Relaxed structures from a DFT study of Sb on S's site in free-standing monolayer 1T-SnS2

They can include metastable forms and reference structures, such as a clean host or a free molecule. Learned potentials proposed many of the starting structures, and made any amorphous part.

A slab (S71SbSn36, net moment 1 μB), relaxed in HSE06:
108
Lattice="21.9573 0 0 -10.9787 19.0156 0 0 0 19" pbc="T T F"
S 7.332 4.219 7.748
S 3.723 4.258 7.676
S 5.494 7.4 7.748
S -3.664 10.553 7.745
S -5.494 13.724 7.74
S -1.831 13.726 7.746
S -3.664 16.893 7.746
S 1.797 1.024 7.785
S 5.476 1.046 7.757
S 9.147 1.049 7.762
S 12.811 1.046 7.795
S -0.042 4.208 7.791
S 10.986 4.214 7.774
S 14.655 4.206 7.819
S -1.847 7.381 7.775
S 1.817 7.38 7.764
S 9.151 7.389 7.759
S 12.81 7.379 7.773
S 16.467 7.367 7.787
S -0.006 10.555 7.753
S 3.655 10.556 7.763
S 7.317 10.565 7.769
S 10.972 10.562 7.768
S 14.63 10.551 7.751
S 1.829 13.728 7.765
S 5.485 13.732 7.79
S 9.145 13.748 7.808
S 12.79 13.735 7.776
S -7.334 16.887 7.763
S 0.001 16.896 7.764
S 3.661 16.899 7.803
S 16.472 1.047 7.863
S 20.104 1.04 7.924
S 18.337 4.179 7.909
S 7.317 16.905 7.857
S 10.962 16.953 7.897
Sn 1.915 3.213 9.015
Sn 5.516 3.157 9.188
Sn 9.153 3.159 9.214
Sn 12.801 3.158 9.245
Sn -0.024 6.332 9.228
Sn 7.323 6.335 9.201
Sn 10.977 6.331 9.219
Sn 14.632 6.329 9.247
Sn 3.667 6.359 9.191
Sn -1.838 9.502 9.206
Sn 1.82 9.506 9.207
Sn 5.487 9.507 9.213
Sn 9.147 9.501 9.215
Sn 12.803 9.499 9.212
Sn 16.462 9.505 9.205
Sn -3.665 12.668 9.19
Sn -0.006 12.67 9.202
Sn 3.652 12.67 9.221
Sn 7.311 12.667 9.237
Sn 10.972 12.667 9.236
Sn 14.638 12.664 9.198
Sn -5.493 15.833 9.197
Sn -1.834 15.836 9.2
Sn 1.824 15.837 9.226
Sn -7.331 18.989 9.218
Sn -3.661 19 9.201
Sn -0.005 19.004 9.223
Sn 16.451 3.153 9.32
Sn 18.285 6.346 9.27
Sn 5.481 15.836 9.267
Sn 9.131 15.83 9.309
Sn 12.813 15.823 9.256
Sn 3.651 19.004 9.271
Sn 7.311 19.005 9.348
Sn 20.121 3.155 9.424
Sn 10.967 19.007 9.416
S 3.622 2.136 10.616
S 1.838 5.227 10.62
S 5.476 5.268 10.633
S -5.491 11.616 10.646
S -1.836 11.617 10.648
S -3.663 14.78 10.644
S 7.308 2.104 10.657
S 10.953 2.102 10.679
S 14.584 2.103 10.73
S 9.135 5.274 10.66
S 12.787 5.279 10.686
S 16.446 5.297 10.727
S -1.851 5.404 10.748
S 3.653 8.438 10.66
S 7.311 8.436 10.659
S 10.971 8.443 10.665
S -3.677 8.487 10.673
S 0.007 8.455 10.661
S 14.631 8.457 10.668
S 1.82 11.611 10.66
S 5.474 11.596 10.675
S 9.142 11.597 10.678
S 12.813 11.605 10.662
S -7.293 14.749 10.663
S 7.29 14.738 10.722
S -0.014 14.777 10.659
S 3.638 14.767 10.688
S 10.987 14.754 10.714
S -9.047 17.868 10.736
S -1.84 17.946 10.658
S 1.803 17.941 10.69
S 5.448 17.927 10.743
S -5.479 17.954 10.652
S 18.194 2.083 10.829
S 9.078 17.871 10.822
Sb 0.003 2.103 11.324

A slab (S71SbSn36, charge -1), relaxed in HSE06:
108
Lattice="21.9573 0 0 -10.9787 19.0156 0 0 0 19" pbc="T T F"
S 9.144 1.058 7.726
S 12.811 1.058 7.722
S 10.977 4.227 7.732
S 9.141 7.39 7.744
S 12.815 7.391 7.742
S -3.659 10.561 7.724
S 0 10.559 7.725
S 3.658 10.559 7.726
S 7.32 10.562 7.733
S 10.979 10.572 7.742
S 14.637 10.564 7.732
S -5.492 13.736 7.725
S -1.832 13.733 7.7
S 1.831 13.732 7.699
S 5.491 13.735 7.722
S -3.664 16.906 7.726
S -0.001 16.905 7.699
S 3.663 16.905 7.721
S 5.484 1.059 7.799
S 16.473 1.059 7.791
S 7.295 4.222 7.776
S 14.66 4.223 7.77
S -1.828 7.389 7.796
S 1.829 7.389 7.799
S 5.474 7.376 7.776
S 16.483 7.378 7.772
S 9.157 13.754 7.771
S 12.801 13.755 7.772
S -7.323 16.908 7.796
S 7.323 16.906 7.791
S 1.849 1.047 7.887
S 20.11 1.046 7.881
S 0.001 4.247 7.887
S 3.608 4.196 7.905
S 18.349 4.198 7.898
S 10.98 16.961 7.898
Sn 0 12.677 9.149
Sn -1.83 15.846 9.149
Sn 1.829 15.846 9.147
Sn 7.32 -0.002 9.196
Sn 10.979 0 9.159
Sn 14.637 -0.001 9.189
Sn 9.151 3.165 9.188
Sn 12.805 3.165 9.185
Sn 7.315 6.336 9.218
Sn 10.979 6.339 9.186
Sn 14.642 6.337 9.213
Sn -5.487 9.512 9.186
Sn -1.83 9.509 9.194
Sn 1.829 9.51 9.196
Sn 5.487 9.512 9.188
Sn 9.149 9.508 9.186
Sn 12.808 9.508 9.185
Sn -7.314 12.677 9.186
Sn -3.66 12.677 9.159
Sn 3.659 12.677 9.159
Sn 7.314 12.677 9.185
Sn 10.979 12.681 9.213
Sn -5.488 15.846 9.194
Sn 5.488 15.846 9.189
Sn 3.656 0.002 9.293
Sn 18.301 0.002 9.286
Sn 5.498 3.155 9.281
Sn 16.459 3.156 9.272
Sn 0 6.335 9.293
Sn -3.652 6.353 9.275
Sn 3.651 6.353 9.281
Sn -9.133 15.846 9.276
Sn 9.133 15.846 9.272
Sn 0 0.014 9.413
Sn -1.818 3.162 9.413
Sn 1.817 3.162 9.418
S 10.979 2.106 10.625
S 9.164 5.283 10.643
S 12.794 5.283 10.641
S 7.327 8.464 10.643
S 10.979 8.452 10.634
S 14.63 8.463 10.641
S -5.484 11.624 10.625
S -1.829 11.641 10.614
S 1.828 11.642 10.615
S 5.483 11.625 10.625
S 9.142 11.608 10.641
S 12.815 11.608 10.641
S -3.641 14.78 10.614
S 0 14.79 10.596
S 3.641 14.781 10.612
S -1.812 17.947 10.615
S 1.813 17.948 10.612
S 7.382 2.104 10.669
S 14.576 2.104 10.662
S 5.521 5.3 10.704
S 16.436 5.3 10.698
S -3.684 8.509 10.666
S -0.001 8.509 10.67
S 3.683 8.51 10.669
S -7.281 14.74 10.666
S 7.281 14.741 10.663
S 10.978 14.753 10.698
S -5.439 17.93 10.67
S 5.44 17.931 10.663
S 3.802 2.075 10.788
S 18.155 2.076 10.78
S -1.87 5.423 10.783
S 1.868 5.424 10.788
S -9.047 17.854 10.783
S 9.045 17.854 10.78
Sb -0.002 2.112 11.301

A slab (S71SbSn36, charge +2, net moment 1 μB), relaxed in rev-vdW-DF2:
108
Lattice="22.0974 0 0 -11.0487 19.1369 0 0 0 19" pbc="T T F"
S 3.803 4.276 7.418
S -0.041 4.189 7.488
S 7.521 4.306 7.512
S 18.281 4.291 7.523
S 1.844 7.457 7.541
S -1.871 7.442 7.586
S 5.566 7.472 7.586
S 9.247 7.476 7.647
S 16.542 7.463 7.648
S 1.826 0.969 7.689
S 9.183 1.05 7.737
S 12.887 1.055 7.75
S 11.083 4.247 7.689
S 14.708 4.243 7.692
S 12.893 7.453 7.68
S -3.693 10.64 7.683
S -0.009 10.647 7.656
S 14.725 10.644 7.703
S 3.689 10.651 7.661
S 7.382 10.658 7.69
S 11.055 10.65 7.709
S -5.529 13.831 7.744
S -1.854 13.839 7.73
S 1.838 13.835 7.724
S 5.53 13.841 7.739
S 12.879 13.825 7.749
S 16.587 1.045 7.753
S 20.312 1.024 7.764
S 5.402 1.055 7.792
S 9.217 13.853 7.764
S -7.38 17 7.788
S -3.716 17.027 7.775
S -0.014 17.013 7.755
S 3.687 17.01 7.761
S 7.384 17.019 7.795
S 11.049 17.085 7.865
Sn 1.962 3.253 8.714
Sn 5.738 3.292 8.864
Sn 20.066 3.256 8.863
Sn -0.008 6.398 8.996
Sn 3.704 6.435 8.999
Sn 7.41 6.427 9.081
Sn 18.38 6.409 9.084
Sn -1.842 9.578 9.131
Sn 1.838 9.585 9.109
Sn 5.531 9.595 9.135
Sn 9.271 3.189 9.167
Sn 12.892 3.189 9.213
Sn 16.517 3.183 9.174
Sn 11.066 6.391 9.162
Sn 14.72 6.387 9.162
Sn -5.528 9.572 9.169
Sn 9.217 9.582 9.176
Sn 12.891 9.571 9.189
Sn 11.04 12.74 9.235
Sn 14.74 12.736 9.221
Sn -3.682 12.753 9.207
Sn -0.003 12.764 9.194
Sn 3.679 12.765 9.198
Sn 7.363 12.763 9.218
Sn -1.845 15.945 9.244
Sn 1.835 15.943 9.239
Sn -0.002 19.125 9.237
Sn 3.67 19.123 9.245
Sn -5.526 15.923 9.268
Sn 5.516 15.943 9.258
Sn 9.201 15.936 9.301
Sn 12.881 15.873 9.274
Sn -7.438 19.04 9.311
Sn -3.686 19.129 9.263
Sn 7.352 19.118 9.282
Sn 0.005 0.012 9.4
S 1.826 5.201 10.381
S -1.78 5.204 10.476
S 5.471 5.23 10.471
S 7.293 2.211 10.604
S 18.505 2.2 10.622
S 9.175 5.324 10.611
S 16.61 5.315 10.616
S 0.013 8.438 10.563
S -3.647 8.459 10.62
S 3.67 8.452 10.573
S 7.337 8.47 10.623
S 11.037 2.138 10.705
S 14.741 2.139 10.71
S 12.891 5.326 10.669
S 11.041 8.493 10.663
S 14.746 8.49 10.66
S -5.505 11.657 10.69
S -1.831 11.661 10.665
S 1.837 11.655 10.653
S 5.509 11.665 10.674
S 9.189 11.664 10.7
S 12.894 11.671 10.701
S -7.347 14.828 10.742
S -3.678 14.874 10.729
S -0.005 14.869 10.714
S 3.671 14.867 10.72
S 7.346 14.864 10.747
S -1.85 18.088 10.737
S 1.83 18.073 10.731
S 3.147 2.097 10.77
S 11.037 14.84 10.761
S -9.159 17.916 10.846
S -5.539 18.108 10.758
S 5.507 18.085 10.75
S 9.16 18.07 10.815
Sb 0.786 1.862 11.582

A slab (S127SbSn64, charge +2, net moment 1 μB), relaxed in r2SCAN+rVV10:
192
Lattice="29.2413 0 0 -14.6207 25.3237 0 0 0 19" pbc="T T F"
S -0.036 4.151 7.54
S 3.775 4.236 7.474
S 7.471 4.279 7.559
S 25.447 4.263 7.562
S -1.859 7.376 7.619
S 1.833 7.389 7.569
S 5.531 7.406 7.621
S 1.812 0.97 7.708
S 11.015 4.224 7.747
S 21.89 4.216 7.75
S 9.192 7.418 7.7
S 23.716 7.403 7.698
S -3.672 10.55 7.707
S -0.009 10.555 7.665
S 3.667 10.559 7.67
S 7.336 10.565 7.713
S -5.49 13.714 7.747
S -1.835 13.72 7.725
S 1.827 13.722 7.717
S 5.491 13.724 7.732
S -0.004 16.889 7.75
S 23.773 1.044 7.787
S 27.47 1.025 7.789
S 5.365 1.063 7.823
S 9.114 1.052 7.772
S 12.789 1.058 7.791
S 16.447 1.058 7.801
S 20.104 1.055 7.799
S 14.635 4.224 7.793
S 18.268 4.221 7.794
S 12.82 7.394 7.769
S 16.451 7.388 7.793
S 20.083 7.389 7.768
S 18.271 10.55 7.781
S 10.988 10.563 7.757
S 14.63 10.552 7.784
S 21.914 10.554 7.752
S 9.149 13.722 7.757
S 12.799 13.715 7.775
S 16.448 13.71 7.778
S 20.099 13.711 7.767
S -7.313 16.88 7.76
S -3.662 16.889 7.754
S 3.656 16.889 7.754
S 7.314 16.889 7.765
S 10.968 16.886 7.773
S 14.617 16.873 7.771
S 18.274 16.871 7.763
S 16.436 20.03 7.763
S -9.14 20.05 7.768
S -5.494 20.063 7.773
S -1.835 20.058 7.772
S 1.825 20.056 7.775
S 5.485 20.056 7.781
S 9.141 20.06 7.787
S 12.794 20.062 7.789
S -10.979 23.202 7.789
S -7.341 23.237 7.795
S -3.671 23.221 7.787
S -0.006 23.219 7.791
S 3.655 23.218 7.796
S 7.318 23.216 7.8
S 10.981 23.224 7.815
S 14.616 23.27 7.857
Sn 1.947 3.227 8.756
Sn 27.216 3.235 8.883
Sn 5.706 3.272 8.896
Sn -0.007 6.352 9.016
Sn 3.679 6.389 9.017
Sn 7.364 6.385 9.108
Sn 25.545 6.366 9.105
Sn -1.831 9.511 9.131
Sn 1.826 9.517 9.101
Sn 5.496 9.528 9.136
Sn 9.216 3.169 9.191
Sn 23.689 3.161 9.196
Sn 10.998 6.347 9.209
Sn 21.906 6.34 9.207
Sn 9.16 9.521 9.197
Sn 12.806 9.506 9.244
Sn 20.097 9.502 9.24
Sn 23.746 9.51 9.191
Sn -7.311 12.663 9.226
Sn -3.656 12.667 9.195
Sn -0.002 12.673 9.172
Sn 3.655 12.675 9.176
Sn 7.315 12.676 9.204
Sn 10.971 12.668 9.235
Sn 18.277 12.66 9.247
Sn -9.133 15.815 9.231
Sn -5.481 15.825 9.221
Sn -1.829 15.831 9.21
Sn 1.825 15.832 9.208
Sn 5.48 15.832 9.218
Sn 9.135 15.829 9.233
Sn 12.788 15.817 9.242
Sn 16.448 15.814 9.24
Sn -7.308 18.981 9.232
Sn -3.656 18.992 9.233
Sn -0.002 18.992 9.233
Sn 3.65 18.992 9.237
Sn 7.304 18.99 9.244
Sn 10.957 18.983 9.247
Sn 14.607 18.959 9.243
Sn 18.285 18.959 9.229
Sn 16.437 22.074 9.247
Sn 12.822 3.167 9.252
Sn 16.45 3.165 9.269
Sn 20.079 3.164 9.257
Sn 14.633 6.337 9.26
Sn 18.27 6.335 9.26
Sn 16.451 9.501 9.26
Sn 14.624 12.662 9.251
Sn -9.14 22.13 9.256
Sn 9.127 22.148 9.27
Sn 12.785 22.135 9.286
Sn -5.482 22.154 9.252
Sn -1.827 22.153 9.253
Sn 1.823 22.153 9.256
Sn 5.474 22.151 9.262
Sn -11.039 25.226 9.295
Sn -7.308 25.316 9.269
Sn -3.646 25.315 9.251
Sn 0.002 25.318 9.262
Sn 3.647 25.317 9.267
Sn 7.292 25.311 9.265
Sn 10.95 25.303 9.284
Sn -14.613 25.318 9.376
S 1.821 5.184 10.387
S -1.765 5.169 10.475
S 5.429 5.198 10.477
S 0.016 8.383 10.546
S 7.239 2.189 10.605
S 25.682 2.176 10.616
S 9.101 5.283 10.623
S 23.805 5.272 10.624
S -3.614 8.403 10.613
S 3.643 8.396 10.555
S 7.279 8.417 10.62
S -1.811 11.576 10.633
S 1.826 11.569 10.616
S 5.467 11.584 10.641
S 10.951 2.118 10.708
S 14.616 2.107 10.733
S 18.279 2.107 10.736
S 21.949 2.118 10.717
S 12.778 5.28 10.711
S 16.451 5.276 10.734
S 20.124 5.278 10.711
S 10.947 8.438 10.685
S 14.616 8.443 10.724
S 18.288 8.441 10.722
S 21.958 8.432 10.681
S -5.46 11.589 10.673
S 9.12 11.597 10.682
S 12.785 11.606 10.713
S 16.452 11.608 10.721
S 20.118 11.603 10.706
S -7.298 14.764 10.695
S -3.646 14.759 10.677
S 0.001 14.753 10.664
S 3.647 14.754 10.669
S 7.299 14.762 10.687
S 10.955 14.767 10.706
S 14.619 14.772 10.713
S 18.283 14.772 10.707
S -9.129 17.926 10.699
S -5.482 17.935 10.696
S -1.83 17.929 10.693
S 1.822 17.925 10.694
S 5.476 17.928 10.701
S 9.131 17.933 10.71
S 12.784 17.927 10.713
S 16.451 17.931 10.701
S -10.956 21.063 10.709
S -7.315 21.11 10.714
S -3.663 21.104 10.713
S -0.006 21.095 10.715
S 3.649 21.094 10.72
S 7.305 21.099 10.727
S 10.957 21.096 10.734
S 14.614 21.068 10.728
S -9.163 24.307 10.73
S -5.496 24.286 10.725
S -1.838 24.268 10.724
S 1.821 24.263 10.731
S 5.479 24.266 10.734
S 9.132 24.282 10.741
S 3.104 2.064 10.771
S -12.757 24.111 10.792
S 12.762 24.267 10.781
Sb 0.722 1.881 11.526

A slab (S71SbSn36, charge +1), relaxed in rev-vdW-DF2:
108
Lattice="22.0974 0 0 -11.0487 19.1369 0 0 0 19" pbc="T T F"
S 3.825 4.296 7.518
S -0.077 4.249 7.639
S 7.532 4.3 7.645
S 1.835 7.497 7.635
S -1.878 7.457 7.735
S 5.572 7.468 7.69
S -0.024 10.685 7.744
S 3.69 10.67 7.745
S 1.755 0.956 7.771
S 11.118 4.23 7.847
S 12.93 7.414 7.828
S 16.59 7.403 7.832
S 9.26 7.451 7.767
S 7.382 10.637 7.784
S 11.064 10.614 7.807
S 14.741 10.609 7.806
S -3.695 10.652 7.783
S -5.533 13.845 7.831
S 5.519 13.843 7.84
S 9.203 13.813 7.85
S 12.88 13.788 7.825
S -1.868 13.875 7.831
S 1.829 13.866 7.826
S 5.354 1.081 7.946
S 9.171 1.057 7.889
S 12.899 1.059 7.926
S 14.799 4.216 7.916
S -7.394 17.008 7.877
S -0.024 17.04 7.89
S 3.679 17.033 7.909
S 7.359 17.012 7.934
S 11.023 17.011 7.94
S -3.734 17.06 7.898
S 20.245 1.017 7.982
S 16.6 1.056 7.982
S 18.501 4.176 7.958
Sn 1.927 3.29 8.742
Sn 5.732 3.311 8.994
Sn -0.009 6.431 9.141
Sn 3.678 6.458 9.094
Sn 7.407 6.423 9.199
Sn -1.844 9.593 9.236
Sn 1.831 9.611 9.184
Sn 5.522 9.592 9.228
Sn 9.283 3.189 9.313
Sn -3.658 6.373 9.319
Sn 11.086 6.376 9.299
Sn 12.909 9.546 9.3
Sn -5.505 9.555 9.286
Sn 9.22 9.562 9.277
Sn 7.351 12.74 9.309
Sn 11.04 12.712 9.318
Sn 14.745 12.72 9.301
Sn -3.693 12.767 9.298
Sn -0.013 12.784 9.284
Sn 3.673 12.774 9.289
Sn 12.869 15.846 9.349
Sn 7.325 0.007 9.408
Sn 11.043 0 9.392
Sn 12.942 3.184 9.39
Sn 14.765 6.362 9.35
Sn -5.56 15.942 9.364
Sn 5.515 15.939 9.384
Sn 9.174 15.887 9.397
Sn -1.863 15.965 9.363
Sn 1.831 15.957 9.364
Sn -7.545 19.057 9.414
Sn 3.689 19.13 9.432
Sn -1.726 3.169 9.469
Sn 16.632 3.176 9.454
Sn 10.987 19.042 9.496
Sn 7.373 19.111 9.478
S 1.85 5.276 10.474
S 5.453 5.247 10.584
S 7.284 2.226 10.741
S 9.173 5.327 10.741
S 0.035 8.516 10.669
S 3.675 8.479 10.661
S 7.335 8.469 10.726
S 1.836 11.679 10.738
S 12.892 5.326 10.835
S -1.753 5.43 10.776
S -3.647 8.524 10.76
S 11.045 8.488 10.777
S 14.755 8.502 10.795
S 9.188 11.639 10.789
S -5.509 11.669 10.781
S -1.839 11.696 10.758
S 5.502 11.654 10.764
S 12.898 11.656 10.788
S -7.361 14.803 10.82
S 11.034 14.788 10.841
S -3.707 14.894 10.826
S -0.019 14.878 10.822
S 3.663 14.855 10.833
S 2.776 2.138 10.873
S 11.038 2.141 10.86
S 14.748 2.128 10.916
S 16.619 5.338 10.864
S 7.334 14.803 10.853
S -9.19 17.835 10.917
S 5.503 18.039 10.918
S -5.607 18.138 10.865
S -1.877 18.094 10.872
S 1.816 18.065 10.883
S 18.483 2.102 10.976
S 9.142 17.933 10.962
Sb 0.289 1.969 11.482

A slab (S127SbSn64, charge +1), relaxed in r2SCAN+rVV10:
192
Lattice="29.2413 0 0 -14.6207 25.3237 0 0 0 19" pbc="T T F"
S 3.783 4.252 7.564
S 1.825 7.419 7.633
S -0.067 4.218 7.659
S 7.464 4.271 7.673
S -1.867 7.385 7.741
S 5.53 7.399 7.689
S 7.338 10.549 7.728
S -0.021 10.574 7.686
S 3.67 10.569 7.679
S -1.846 13.741 7.72
S 1.821 13.745 7.699
S 5.49 13.731 7.712
S 9.148 13.707 7.739
S -0.015 16.923 7.749
S 3.648 16.916 7.748
S 1.739 0.962 7.793
S 9.191 7.393 7.771
S 12.83 7.362 7.846
S -3.675 10.546 7.754
S 10.993 10.534 7.775
S 14.643 10.517 7.811
S 18.292 10.511 7.825
S 21.933 10.516 7.81
S -5.493 13.717 7.751
S 12.803 13.69 7.761
S 16.458 13.684 7.772
S 20.108 13.691 7.769
S -7.316 16.897 7.763
S -3.672 16.919 7.76
S 7.306 16.898 7.756
S 10.96 16.873 7.762
S 14.617 16.857 7.763
S 18.278 16.864 7.759
S 12.777 20.04 7.818
S 16.433 20.02 7.791
S -9.147 20.075 7.807
S -5.507 20.1 7.821
S -1.848 20.096 7.819
S 1.816 20.092 7.82
S 5.475 20.085 7.826
S 9.125 20.066 7.828
S 9.09 1.06 7.906
S 12.783 1.064 7.927
S 11.015 4.208 7.867
S 14.653 4.204 7.925
S 16.477 7.35 7.889
S 20.126 7.343 7.902
S 23.762 7.341 7.866
S -10.997 23.221 7.869
S -0.014 23.248 7.894
S 3.654 23.247 7.908
S 7.312 23.241 7.923
S 10.955 23.221 7.928
S 14.591 23.217 7.925
S -7.364 23.271 7.897
S -3.687 23.251 7.889
S 27.41 1.015 7.991
S 5.314 1.085 7.969
S 16.458 1.064 7.951
S 20.126 1.06 7.978
S 23.787 1.055 8.01
S 18.312 4.198 7.958
S 21.979 4.186 7.977
S 25.65 4.152 7.974
Sn 1.9 3.263 8.791
Sn 5.682 3.295 9.012
Sn -0.009 6.386 9.135
Sn 3.652 6.414 9.093
Sn 1.823 9.543 9.124
Sn 7.352 6.39 9.196
Sn -1.829 9.523 9.193
Sn 5.489 9.537 9.166
Sn 9.158 9.515 9.23
Sn 14.63 12.645 9.247
Sn -7.301 12.653 9.24
Sn -3.657 12.674 9.205
Sn -0.006 12.69 9.161
Sn 3.652 12.69 9.157
Sn 7.311 12.674 9.19
Sn 10.971 12.655 9.224
Sn -5.488 15.833 9.218
Sn -1.837 15.846 9.203
Sn 1.819 15.847 9.192
Sn 5.475 15.837 9.199
Sn 9.129 15.816 9.213
Sn 12.787 15.798 9.225
Sn 16.45 15.796 9.228
Sn 20.11 15.807 9.223
Sn 18.279 18.948 9.243
Sn 9.2 3.174 9.319
Sn -3.637 6.33 9.323
Sn 10.998 6.343 9.298
Sn -5.471 9.495 9.277
Sn 12.812 9.494 9.28
Sn 16.467 9.485 9.31
Sn 20.121 9.483 9.314
Sn 18.287 12.643 9.253
Sn 14.6 18.936 9.257
Sn -7.325 18.992 9.256
Sn -3.67 19.007 9.262
Sn -0.011 19.006 9.258
Sn 3.646 19.001 9.259
Sn 7.299 18.986 9.264
Sn 10.944 18.956 9.263
Sn -9.179 22.148 9.329
Sn 16.421 22.053 9.308
Sn -5.508 22.171 9.337
Sn -1.841 22.167 9.337
Sn 1.821 22.164 9.342
Sn 7.263 0.008 9.403
Sn 10.953 0.002 9.38
Sn 14.62 0.001 9.396
Sn 18.282 -0.002 9.421
Sn -1.719 3.151 9.44
Sn 12.824 3.168 9.384
Sn 16.474 3.163 9.42
Sn 20.136 3.159 9.447
Sn 14.646 6.328 9.36
Sn 18.3 6.322 9.39
Sn 21.956 6.319 9.391
Sn 9.127 22.138 9.361
Sn 12.757 22.089 9.357
Sn 5.478 22.157 9.353
Sn -11.146 25.248 9.405
Sn 7.319 25.314 9.447
Sn 23.809 3.154 9.471
Sn 14.56 25.224 9.484
Sn 10.972 25.294 9.467
S 1.839 5.259 10.471
S 5.419 5.232 10.573
S 0.044 8.472 10.614
S 3.654 8.451 10.601
S 1.835 11.619 10.613
S 5.47 11.614 10.638
S 3.647 14.768 10.649
S 7.219 2.208 10.731
S 9.097 5.304 10.724
S -1.735 5.379 10.747
S 7.281 8.447 10.67
S -3.607 8.48 10.725
S 10.95 8.455 10.736
S -5.459 11.625 10.705
S -1.805 11.627 10.651
S 9.121 11.607 10.683
S 12.787 11.609 10.717
S 16.455 11.612 10.736
S 20.122 11.617 10.734
S 10.952 14.749 10.687
S -7.301 14.77 10.692
S -3.651 14.781 10.673
S 0 14.775 10.65
S 7.295 14.757 10.667
S 14.619 14.753 10.698
S 18.284 14.761 10.698
S -9.136 17.904 10.707
S -5.495 17.936 10.71
S -1.839 17.932 10.706
S 1.817 17.923 10.702
S 5.47 17.912 10.707
S 9.119 17.889 10.714
S 12.777 17.877 10.714
S 16.448 17.891 10.704
S 10.941 2.125 10.838
S 12.778 5.294 10.817
S 14.62 8.456 10.784
S 18.291 8.459 10.807
S 21.967 8.464 10.794
S -10.968 21.015 10.756
S 10.939 21.009 10.795
S 14.604 20.995 10.773
S -7.343 21.105 10.772
S -3.68 21.097 10.776
S -0.017 21.084 10.778
S 3.642 21.073 10.785
S 7.297 21.056 10.794
S -9.226 24.321 10.83
S -5.524 24.284 10.838
S -1.853 24.261 10.839
S 2.792 2.106 10.864
S 14.614 2.109 10.872
S 18.286 2.103 10.9
S 21.967 2.103 10.926
S 16.454 5.287 10.861
S 20.129 5.289 10.881
S 23.819 5.302 10.866
S -12.786 24.026 10.871
S 12.735 24.117 10.916
S 1.813 24.248 10.855
S 5.475 24.237 10.876
S 9.131 24.22 10.893
S 25.685 2.085 10.95
Sb 0.289 1.962 11.436

A slab (S71SbSn36, net moment 1 μB), relaxed in rev-vdW-DF2:
108
Lattice="22.0974 0 0 -11.0487 19.1369 0 0 0 19" pbc="T T F"
S 1.843 1.027 7.733
S -0.031 4.275 7.731
S 3.714 4.271 7.707
S -1.855 7.447 7.744
S 1.84 7.442 7.75
S -3.684 10.634 7.724
S 0.004 10.637 7.735
S 14.723 10.626 7.737
S -5.523 13.819 7.724
S -1.833 13.826 7.731
S -7.368 16.997 7.744
S -3.676 17.012 7.735
S 5.523 1.061 7.751
S 9.213 1.066 7.759
S 12.901 1.064 7.786
S 16.586 1.066 7.837
S 14.748 4.244 7.799
S 7.371 4.253 7.753
S 11.054 4.25 7.77
S 5.528 7.446 7.751
S 9.206 7.441 7.762
S 12.889 7.434 7.765
S 16.568 7.429 7.761
S 3.688 10.635 7.757
S 7.367 10.637 7.768
S 11.042 10.634 7.763
S 1.852 13.829 7.754
S 5.53 13.83 7.783
S 9.208 13.839 7.797
S 12.876 13.823 7.76
S 0.012 17.017 7.755
S 3.696 17.019 7.791
S 7.374 17.021 7.836
S 20.241 1.054 7.859
S 18.446 4.226 7.854
S 11.041 17.052 7.855
Sn 1.869 3.207 9.084
Sn 5.538 3.181 9.226
Sn 9.21 3.187 9.247
Sn -0.018 6.388 9.233
Sn 3.684 6.396 9.225
Sn 7.367 6.379 9.241
Sn -5.526 9.577 9.219
Sn -1.844 9.576 9.216
Sn 1.837 9.577 9.23
Sn 5.523 9.572 9.245
Sn 9.207 9.567 9.25
Sn 12.888 9.567 9.239
Sn -7.359 12.752 9.218
Sn -3.681 12.759 9.207
Sn 0.002 12.762 9.222
Sn 3.683 12.762 9.248
Sn -5.519 15.942 9.215
Sn -1.837 15.947 9.222
Sn -7.369 19.118 9.234
Sn -3.678 19.129 9.232
Sn 11.052 -0.002 9.251
Sn 14.735 0.001 9.291
Sn 18.425 0.006 9.349
Sn 12.887 3.188 9.268
Sn 16.565 3.187 9.323
Sn -3.69 6.403 9.266
Sn 11.047 6.379 9.251
Sn 14.729 6.38 9.263
Sn 7.363 12.756 9.265
Sn 11.048 12.755 9.261
Sn -9.19 15.928 9.266
Sn 1.845 15.95 9.25
Sn 9.201 15.942 9.321
Sn 5.527 15.95 9.29
Sn -1.834 3.204 9.366
Sn -11.032 19.135 9.368
S 3.658 2.131 10.697
S 7.358 2.123 10.725
S 11.033 2.124 10.742
S 1.834 5.293 10.696
S 5.507 5.306 10.708
S 9.197 5.314 10.73
S 12.878 5.321 10.745
S -3.696 8.55 10.715
S 0.004 8.521 10.708
S 3.676 8.502 10.724
S 7.358 8.498 10.729
S 11.046 8.504 10.731
S 14.732 8.519 10.722
S -5.519 11.698 10.698
S -1.842 11.701 10.698
S 1.836 11.697 10.718
S 5.515 11.682 10.739
S 9.206 11.682 10.742
S 12.902 11.689 10.721
S -7.334 14.849 10.714
S -3.678 14.881 10.698
S -0.005 14.881 10.715
S 3.672 14.875 10.747
S -5.51 18.069 10.708
S -1.842 18.068 10.719
S 1.828 18.068 10.748
S 14.695 2.131 10.78
S 16.564 5.341 10.766
S -1.864 5.44 10.771
S 7.351 14.849 10.778
S 11.066 14.863 10.764
S -9.11 17.99 10.772
S 5.504 18.062 10.791
S 18.344 2.116 10.85
S 9.162 18.015 10.85
Sb 0.03 2.143 11.293
